Relaxed structures from a DFT study of interstitial Cu at the 30° Shockley partial in Ge (Fd-3m)

They can include metastable forms and reference structures, such as a clean host or a free molecule. Learned potentials proposed many of the starting structures, and made any amorphous part.

The defect in the dipole's cell (CuGe576, charge +3), relaxed in r2SCAN:
577
Lattice="21.4749 -19.7064 0.976 20.3655 19.7064 -0.8394 0 0 16.0607" pbc="T T T"
Ge 12.514 9.419 -0.336
Ge 28.769 10.258 -0.285
Ge 17.219 6.144 -0.166
Ge 26.486 6.967 -0.192
Ge 19.521 9.417 -0.154
Ge 26.468 9.419 -0.204
Ge 14.852 10.23 -0.216
Ge 21.84 10.233 -0.153
Ge 14.882 12.7 -0.189
Ge 24.165 13.515 -0.153
Ge 21.935 2.862 -0.055
Ge 17.274 3.684 -0.095
Ge 24.238 3.689 -0.081
Ge 24.181 6.145 -0.141
Ge 19.54 6.956 -0.139
Ge 21.851 12.694 -0.121
Ge 17.219 13.511 -0.128
Ge 24.207 15.974 -0.081
Ge 17.285 15.973 -0.043
Ge 19.622 16.806 -0.027
Ge 19.742 -0.416 0.087
Ge 15.196 0.404 0.073
Ge 22.042 0.405 0.064
Ge 19.889 -2.873 0.196
Ge 12.93 -0.429 0.153
Ge 12.969 -2.9 0.286
Ge 26.895 -2.874 0.274
Ge 29.33 -6.952 0.432
Ge 10.747 -6.3 0.457
Ge 31.668 -6.108 0.536
Ge 10.738 -3.893 0.455
Ge 31.686 -3.614 0.499
Ge 8.408 -7.016 0.577
Ge 6.141 -2.89 0.693
Ge 34.052 -2.841 0.887
Ge 6.207 -0.405 0.869
Ge 3.949 0.432 0.973
Ge 41.299 -0.428 1.111
Ge 39.013 0.413 1.177
Ge 4.237 2.889 1.207
Ge 6.604 3.691 1.281
Ge 34.263 -0.392 1.352
Ge 6.651 6.158 1.373
Ge 34.573 3.769 1.508
Ge 34.591 6.208 1.551
Ge 8.998 6.941 1.582
Ge 11.348 10.263 1.644
Ge 32.266 3.005 1.747
Ge 13.709 6.136 1.746
Ge 29.951 7.022 1.684
Ge 29.943 9.463 1.693
Ge 9.598 -0.651 1.788
Ge 11.432 2.812 1.752
Ge 13.752 3.67 1.831
Ge 27.659 6.165 1.805
Ge 16.036 6.956 1.826
Ge 16.026 9.42 1.805
Ge 18.354 10.234 1.85
Ge 25.309 10.23 1.812
Ge 25.311 12.682 1.837
Ge 18.451 2.862 1.936
Ge 25.404 2.869 1.93
Ge 20.764 3.679 1.941
Ge 27.693 3.712 1.9
Ge 20.706 6.138 1.879
Ge 23.019 6.956 1.868
Ge 22.998 9.413 1.852
Ge 18.374 12.697 1.884
Ge 20.699 13.516 1.894
Ge 23.076 16.808 1.949
Ge 30.091 -0.41 2.048
Ge 25.553 0.413 2.022
Ge 20.756 15.976 1.976
Ge 16.282 -0.42 2.134
Ge 23.25 -0.418 2.059
Ge 11.746 0.385 2.133
Ge 18.582 0.406 2.092
Ge 18.776 -16.82 2.205
Ge 21.095 -15.988 2.177
Ge 21.067 -3.689 2.213
Ge 16.421 -2.877 2.228
Ge 23.381 -2.874 2.219
Ge 21.146 -13.527 2.258
Ge 16.534 -12.689 2.314
Ge 23.47 -12.708 2.271
Ge 16.531 -10.236 2.34
Ge 23.486 -10.245 2.305
Ge 18.843 -9.421 2.301
Ge 18.816 -6.964 2.286
Ge 25.801 -6.968 2.33
Ge 14.175 -6.165 2.349
Ge 21.13 -6.148 2.276
Ge 14.126 -3.71 2.292
Ge 28.086 -3.686 2.33
Ge 25.814 -9.433 2.35
Ge 28.129 -6.152 2.411
Ge 9.581 -3.006 2.428
Ge 30.408 -2.837 2.419
Ge 32.24 0.637 2.357
Ge 30.494 -10.28 2.514
Ge 11.9 -9.457 2.459
Ge 11.882 -7.018 2.478
Ge 32.847 -6.959 2.58
Ge 7.253 -6.213 2.603
Ge 7.276 -3.774 2.648
Ge 35.194 -6.172 2.784
Ge 7.579 0.381 2.796
Ge 35.246 -3.705 2.878
Ge 37.612 -2.901 2.947
Ge 2.835 -0.425 2.973
Ge 0.55 0.416 3.039
Ge 37.897 -0.443 3.176
Ge 35.639 0.397 3.277
Ge 7.802 2.827 3.271
Ge 35.707 2.881 3.462
Ge 10.175 6.082 3.625
Ge 33.434 7.014 3.574
Ge 10.172 3.586 3.685
Ge 31.095 3.889 3.715
Ge 31.096 6.296 3.695
Ge 12.509 6.936 3.726
Ge 12.514 9.42 3.681
Ge 28.785 10.244 3.731
Ge 26.498 6.974 3.823
Ge 26.474 9.426 3.81
Ge 14.85 10.236 3.801
Ge 14.874 12.708 3.832
Ge 14.944 2.853 3.883
Ge 28.87 2.888 3.884
Ge 17.267 3.677 3.923
Ge 24.242 3.685 3.936
Ge 17.212 6.138 3.851
Ge 24.192 6.143 3.873
Ge 19.534 6.954 3.878
Ge 19.521 9.416 3.86
Ge 21.84 10.234 3.862
Ge 21.858 12.696 3.891
Ge 17.212 13.514 3.894
Ge 24.175 13.516 3.86
Ge 24.228 15.977 3.929
Ge 28.899 0.417 4.016
Ge 21.94 2.863 3.96
Ge 17.272 15.976 3.984
Ge 19.607 16.806 3.996
Ge 19.79 -0.414 4.088
Ge 26.636 -0.418 4.082
Ge 15.071 0.4 4.122
Ge 22.09 0.406 4.065
Ge 22.228 -16.818 4.18
Ge 17.642 -15.983 4.232
Ge 24.564 -15.986 4.197
Ge 17.593 -3.695 4.235
Ge 19.896 -2.872 4.209
Ge 12.763 -0.454 4.23
Ge 17.679 -13.524 4.304
Ge 24.626 -13.523 4.283
Ge 19.993 -12.704 4.273
Ge 26.963 -12.713 4.345
Ge 20 -10.243 4.306
Ge 22.319 -9.428 4.308
Ge 15.347 -6.971 4.345
Ge 22.296 -6.967 4.293
Ge 17.654 -6.152 4.294
Ge 24.618 -6.156 4.321
Ge 24.559 -3.696 4.251
Ge 12.97 -2.902 4.308
Ge 26.875 -2.866 4.293
Ge 13.071 -10.26 4.436
Ge 26.989 -10.243 4.372
Ge 15.372 -9.423 4.356
Ge 29.337 -6.951 4.445
Ge 29.328 -9.434 4.493
Ge 10.7 -6.17 4.482
Ge 31.675 -6.103 4.545
Ge 10.681 -3.708 4.487
Ge 31.692 -3.61 4.489
Ge 8.405 -7.014 4.594
Ge 6.185 -2.922 4.699
Ge 6.404 -0.455 4.816
Ge 34.079 -2.863 4.881
Ge 4.101 0.41 4.938
Ge 32.312 0.635 4.935
Ge 41.232 -0.428 5.171
Ge 38.944 0.413 5.248
Ge 4.261 2.879 5.211
Ge 34.45 -0.43 5.256
Ge 6.619 3.683 5.276
Ge 6.66 6.153 5.377
Ge 34.592 3.777 5.485
Ge 32.299 2.986 5.609
Ge 34.599 6.214 5.555
Ge 9.004 6.94 5.592
Ge 29.95 7.025 5.736
Ge 29.942 9.462 5.734
Ge 11.346 10.267 5.659
Ge 11.4 2.794 5.782
Ge 13.698 6.123 5.766
Ge 27.658 6.164 5.826
Ge 16.029 6.947 5.842
Ge 16.024 9.414 5.818
Ge 25.307 10.227 5.828
Ge 30.268 -0.373 5.932
Ge 18.456 2.863 5.949
Ge 13.734 3.651 5.851
Ge 27.697 3.709 5.879
Ge 20.709 6.139 5.891
Ge 23.021 6.955 5.878
Ge 22.997 9.412 5.865
Ge 18.354 10.228 5.864
Ge 18.379 12.691 5.895
Ge 25.306 12.678 5.858
Ge 20.704 13.514 5.906
Ge 25.406 2.869 5.951
Ge 20.766 3.68 5.955
Ge 20.765 15.975 5.983
Ge 23.087 16.809 5.954
Ge 16.32 -0.421 6.099
Ge 23.217 -0.419 6.109
Ge 18.612 0.407 6.074
Ge 25.506 0.412 6.081
Ge 18.761 -16.82 6.226
Ge 21.084 -15.986 6.199
Ge 21.064 -3.691 6.231
Ge 16.425 -2.878 6.234
Ge 23.375 -2.874 6.236
Ge 21.141 -13.524 6.277
Ge 16.538 -12.684 6.323
Ge 23.466 -12.702 6.289
Ge 23.487 -10.239 6.321
Ge 18.843 -9.42 6.318
Ge 18.814 -6.964 6.306
Ge 25.809 -6.959 6.344
Ge 21.127 -6.15 6.294
Ge 14.132 -3.713 6.312
Ge 28.103 -3.665 6.335
Ge 11.574 0.36 6.254
Ge 16.532 -10.233 6.354
Ge 11.898 -9.461 6.446
Ge 25.817 -9.426 6.368
Ge 11.886 -7.023 6.441
Ge 14.18 -6.168 6.357
Ge 28.141 -6.137 6.421
Ge 30.437 -2.808 6.408
Ge 30.495 -10.281 6.528
Ge 32.84 -6.954 6.596
Ge 7.245 -6.218 6.625
Ge 9.549 -2.996 6.577
Ge 7.253 -3.781 6.698
Ge 35.183 -6.165 6.809
Ge 35.228 -3.695 6.909
Ge 2.905 -0.423 6.93
Ge 7.393 0.419 6.919
Ge 37.587 -2.891 6.973
Ge 0.616 0.417 7.009
Ge 37.748 -0.422 7.24
Ge 9.529 -0.644 7.25
Ge 7.766 2.85 7.305
Ge 35.448 0.447 7.354
Ge 35.664 2.913 7.48
Ge 10.166 6.086 7.644
Ge 33.437 7.014 7.583
Ge 10.154 3.593 7.707
Ge 31.15 3.712 7.684
Ge 31.14 6.173 7.692
Ge 12.504 6.936 7.742
Ge 12.514 9.419 7.694
Ge 28.769 10.259 7.744
Ge 26.488 6.966 7.837
Ge 26.469 9.418 7.826
Ge 14.852 10.23 7.814
Ge 14.881 12.701 7.839
Ge 29.062 0.447 7.943
Ge 14.958 2.853 7.895
Ge 28.866 2.895 7.877
Ge 17.273 3.684 7.935
Ge 24.238 3.687 7.948
Ge 17.219 6.144 7.865
Ge 24.183 6.143 7.889
Ge 19.54 6.956 7.892
Ge 19.521 9.417 7.876
Ge 21.84 10.233 7.877
Ge 21.851 12.694 7.909
Ge 17.219 13.512 7.901
Ge 24.165 13.515 7.878
Ge 24.207 15.974 7.95
Ge 21.935 2.861 7.976
Ge 17.284 15.974 7.986
Ge 19.621 16.806 8.003
Ge 19.74 -0.417 8.118
Ge 26.757 -0.414 8.055
Ge 15.196 0.404 8.103
Ge 22.039 0.404 8.094
Ge 22.242 -16.817 8.186
Ge 24.577 -15.988 8.2
Ge 19.888 -2.874 8.226
Ge 12.93 -0.429 8.183
Ge 17.621 -15.985 8.252
Ge 17.67 -13.524 8.319
Ge 24.632 -13.525 8.291
Ge 19.987 -12.705 8.291
Ge 20 -10.243 8.322
Ge 22.32 -9.426 8.325
Ge 22.302 -6.964 8.307
Ge 17.643 -6.151 8.311
Ge 24.625 -6.151 8.334
Ge 17.584 -3.693 8.253
Ge 24.566 -3.689 8.262
Ge 12.969 -2.9 8.316
Ge 26.889 -2.866 8.3
Ge 26.971 -12.721 8.355
Ge 13.054 -10.244 8.45
Ge 26.991 -10.248 8.385
Ge 15.366 -9.429 8.372
Ge 15.335 -6.976 8.363
Ge 29.328 -9.434 8.506
Ge 29.331 -6.95 8.46
Ge 10.747 -6.3 8.488
Ge 10.738 -3.893 8.485
Ge 31.671 -3.601 8.502
Ge 8.408 -7.016 8.607
Ge 31.666 -6.097 8.562
Ge 6.141 -2.89 8.723
Ge 34.041 -2.843 8.913
Ge 6.207 -0.405 8.9
Ge 3.949 0.432 9.004
Ge 41.299 -0.428 9.141
Ge 39.013 0.414 9.205
Ge 4.237 2.889 9.238
Ge 6.604 3.691 9.311
Ge 34.273 -0.395 9.372
Ge 6.651 6.158 9.403
Ge 34.572 3.771 9.529
Ge 34.592 6.21 9.571
Ge 8.999 6.941 9.612
Ge 32.263 3.013 9.733
Ge 29.955 7.019 9.693
Ge 29.943 9.458 9.721
Ge 11.348 10.264 9.673
Ge 9.598 -0.65 9.818
Ge 11.432 2.812 9.782
Ge 13.709 6.136 9.776
Ge 27.664 6.162 9.832
Ge 16.026 9.421 9.835
Ge 25.309 10.23 9.842
Ge 13.751 3.67 9.862
Ge 27.703 3.706 9.888
Ge 20.706 6.138 9.909
Ge 16.036 6.956 9.856
Ge 23.019 6.956 9.896
Ge 22.998 9.413 9.882
Ge 18.354 10.234 9.88
Ge 18.374 12.697 9.913
Ge 25.311 12.682 9.867
Ge 20.699 13.516 9.925
Ge 30.083 -0.408 10.031
Ge 25.546 0.411 10.041
Ge 18.451 2.862 9.967
Ge 25.411 2.868 9.955
Ge 20.764 3.679 9.971
Ge 20.756 15.977 10.006
Ge 23.076 16.808 9.979
Ge 23.246 -0.418 10.09
Ge 18.581 0.406 10.122
Ge 18.775 -16.819 10.229
Ge 21.094 -15.987 10.206
Ge 21.067 -3.69 10.243
Ge 23.381 -2.874 10.247
Ge 16.281 -0.42 10.165
Ge 11.746 0.386 10.164
Ge 21.147 -13.527 10.287
Ge 16.534 -12.687 10.342
Ge 23.471 -12.708 10.301
Ge 23.487 -10.245 10.335
Ge 18.843 -9.421 10.331
Ge 18.816 -6.964 10.316
Ge 21.13 -6.149 10.306
Ge 14.126 -3.71 10.322
Ge 16.42 -2.878 10.258
Ge 32.23 0.648 10.313
Ge 16.531 -10.236 10.369
Ge 25.815 -9.433 10.38
Ge 25.801 -6.968 10.359
Ge 14.174 -6.165 10.379
Ge 28.13 -6.151 10.439
Ge 28.084 -3.685 10.351
Ge 30.405 -2.831 10.435
Ge 30.494 -10.28 10.543
Ge 11.898 -9.459 10.487
Ge 11.882 -7.019 10.508
Ge 9.581 -3.006 10.459
Ge 32.846 -6.957 10.603
Ge 7.252 -6.212 10.633
Ge 7.276 -3.773 10.678
Ge 35.193 -6.172 10.813
Ge 7.579 0.381 10.827
Ge 35.243 -3.705 10.902
Ge 37.61 -2.902 10.976
Ge 2.835 -0.425 11.004
Ge 0.548 0.416 11.07
Ge 37.899 -0.445 11.203
Ge 35.641 0.395 11.304
Ge 7.802 2.828 11.302
Ge 35.713 2.879 11.477
Ge 33.437 7.012 11.597
Ge 10.172 3.587 11.716
Ge 31.082 3.893 11.697
Ge 10.175 6.082 11.655
Ge 31.096 6.302 11.71
Ge 12.514 9.421 11.71
Ge 12.509 6.937 11.756
Ge 26.498 6.972 11.846
Ge 26.474 9.425 11.84
Ge 14.85 10.236 11.831
Ge 28.784 10.245 11.756
Ge 14.944 2.854 11.913
Ge 28.86 2.897 11.899
Ge 17.212 6.139 11.881
Ge 24.192 6.144 11.901
Ge 19.534 6.954 11.908
Ge 19.521 9.416 11.89
Ge 21.84 10.234 11.891
Ge 14.874 12.708 11.861
Ge 21.858 12.696 11.921
Ge 17.212 13.514 11.924
Ge 24.175 13.516 11.89
Ge 28.889 0.428 11.996
Ge 21.943 2.863 11.989
Ge 17.267 3.677 11.953
Ge 24.246 3.687 11.958
Ge 17.271 15.976 12.013
Ge 24.228 15.977 11.959
Ge 19.606 16.805 12.026
Ge 19.788 -0.414 12.119
Ge 26.63 -0.421 12.1
Ge 22.087 0.407 12.094
Ge 22.226 -16.818 12.21
Ge 24.563 -15.986 12.228
Ge 19.896 -2.872 12.239
Ge 15.071 0.4 12.153
Ge 17.647 -15.982 12.259
Ge 17.681 -13.523 12.33
Ge 24.625 -13.524 12.313
Ge 19.995 -12.703 12.303
Ge 20 -10.242 12.336
Ge 22.319 -9.427 12.338
Ge 22.296 -6.967 12.323
Ge 17.654 -6.152 12.324
Ge 17.593 -3.696 12.266
Ge 24.558 -3.696 12.28
Ge 12.97 -2.902 12.339
Ge 26.876 -2.869 12.316
Ge 12.762 -0.454 12.261
Ge 26.963 -12.713 12.376
Ge 26.989 -10.243 12.402
Ge 15.372 -9.423 12.385
Ge 15.347 -6.972 12.375
Ge 24.618 -6.156 12.35
Ge 13.071 -10.261 12.464
Ge 29.329 -9.435 12.522
Ge 29.337 -6.952 12.472
Ge 10.7 -6.17 12.511
Ge 10.681 -3.708 12.517
Ge 31.695 -3.614 12.505
Ge 8.404 -7.014 12.624
Ge 31.678 -6.107 12.571
Ge 6.185 -2.921 12.729
Ge 6.404 -0.455 12.847
Ge 34.083 -2.867 12.912
Ge 32.339 0.608 12.883
Ge 4.101 0.411 12.968
Ge 41.23 -0.429 13.201
Ge 4.26 2.879 13.241
Ge 34.471 -0.436 13.291
Ge 38.941 0.411 13.278
Ge 6.619 3.683 13.307
Ge 6.66 6.153 13.407
Ge 34.643 3.777 13.524
Ge 32.337 3.038 13.577
Ge 34.603 6.217 13.579
Ge 9.004 6.94 13.623
Ge 29.939 7.031 13.744
Ge 11.347 10.266 13.69
Ge 11.4 2.795 13.812
Ge 13.697 6.124 13.796
Ge 16.024 9.414 13.848
Ge 29.941 9.468 13.761
Ge 30.243 -0.476 13.878
Ge 13.734 3.652 13.882
Ge 27.696 3.712 13.901
Ge 20.709 6.139 13.921
Ge 27.651 6.166 13.855
Ge 16.029 6.947 13.872
Ge 23.021 6.956 13.907
Ge 22.997 9.412 13.896
Ge 18.354 10.228 13.894
Ge 25.307 10.227 13.857
Ge 18.379 12.691 13.925
Ge 25.306 12.678 13.888
Ge 20.703 13.514 13.936
Ge 18.457 2.863 13.979
Ge 25.403 2.875 13.979
Ge 20.768 3.681 13.984
Ge 20.765 15.975 14.013
Ge 23.087 16.809 13.984
Ge 16.32 -0.421 14.13
Ge 23.215 -0.419 14.138
Ge 18.611 0.407 14.105
Ge 25.503 0.419 14.096
Ge 21.084 -15.986 14.23
Ge 18.761 -16.821 14.256
Ge 21.14 -13.525 14.307
Ge 23.465 -12.703 14.32
Ge 18.844 -9.42 14.348
Ge 18.814 -6.964 14.336
Ge 21.128 -6.149 14.324
Ge 14.133 -3.713 14.343
Ge 21.064 -3.691 14.261
Ge 16.425 -2.878 14.264
Ge 23.376 -2.874 14.266
Ge 11.574 0.36 14.285
Ge 16.544 -12.684 14.351
Ge 16.533 -10.232 14.384
Ge 23.486 -10.239 14.351
Ge 25.816 -9.428 14.398
Ge 25.807 -6.961 14.373
Ge 14.181 -6.168 14.387
Ge 28.096 -3.676 14.362
Ge 11.9 -9.461 14.474
Ge 11.886 -7.023 14.471
Ge 28.141 -6.146 14.45
Ge 30.449 -2.875 14.459
Ge 30.495 -10.281 14.558
Ge 32.841 -6.955 14.626
Ge 9.549 -2.996 14.607
Ge 7.245 -6.219 14.655
Ge 7.253 -3.782 14.728
Ge 35.185 -6.168 14.84
Ge 35.231 -3.698 14.941
Ge 7.393 0.419 14.949
Ge 37.589 -2.893 15.004
Ge 2.904 -0.423 14.961
Ge 0.616 0.417 15.039
Cu 31.081 1.483 14.961
Ge 9.529 -0.644 15.28
Ge 37.748 -0.424 15.273
Ge 7.766 2.85 15.336
Ge 35.445 0.442 15.397
Ge 35.674 2.903 15.53
Ge 33.458 7.021 15.614
Ge 10.154 3.593 15.738
Ge 10.166 6.086 15.675
Ge 31.141 6.245 15.715
Ge 31.139 3.788 15.785
Ge 12.504 6.937 15.773
Ge 14.959 2.853 15.925
Ge 28.837 2.917 15.928
Ge 29.049 0.429 16.024
Ge 26.729 -0.423 16.074
Ge 22.242 -16.817 16.217
Ge 24.576 -15.988 16.231
Ge 17.629 -15.986 16.285
Ge 24.632 -13.526 16.321
Ge 19.987 -12.706 16.322
Ge 22.302 -6.963 16.338
Ge 17.644 -6.15 16.342
Ge 17.585 -3.692 16.283
Ge 24.565 -3.687 16.293
Ge 17.669 -13.524 16.351
Ge 26.97 -12.721 16.385
Ge 20 -10.243 16.352
Ge 26.99 -10.249 16.416
Ge 15.369 -9.426 16.402
Ge 22.32 -9.426 16.355
Ge 15.337 -6.974 16.394
Ge 24.626 -6.15 16.365
Ge 13.056 -10.237 16.48
Ge 29.327 -9.436 16.537
